Relaxed crystal structures

ScTi9N10 (P-1), relaxed in r2SCAN:
{"group": "P-1", "cell": {"a": 5.211, "b": 6.019, "c": 6.73, "alpha": 77.08, "beta": 75.04, "gamma": 73.22}, "sites": [["Sc", "1a", 0, 0, 0], ["Ti", "1c", 0, 0.5, 0], ["Ti", "2i", 0.1996, 0.3029, 0.598], ["Ti", "2i", 0.2013, 0.7975, 0.5992], ["Ti", "2i", 0.3995, 0.5977, 0.2033], ["Ti", "2i", 0.3991, 0.101, 0.2036], ["N", "1f", 0.5, 0, 0.5], ["N", "1h", 0.5, 0.5, 0.5], ["N", "2i", 0.0988, 0.3995, 0.3002], ["N", "2i", 0.1, 0.8994, 0.3059], ["N", "2i", 0.3059, 0.2036, 0.8981], ["N", "2i", 0.3058, 0.6942, 0.8997]]}

Sc4TiN4 (I4/m), relaxed in r2SCAN:
{"group": "I4/m", "cell": {"a": 7.015, "c": 4.5}, "sites": [["Sc", "8h", 0.1901, 0.3911, 0], ["Ti", "2a", 0, 0, 0], ["N", "8h", 0.0957, 0.7103, 0]]}
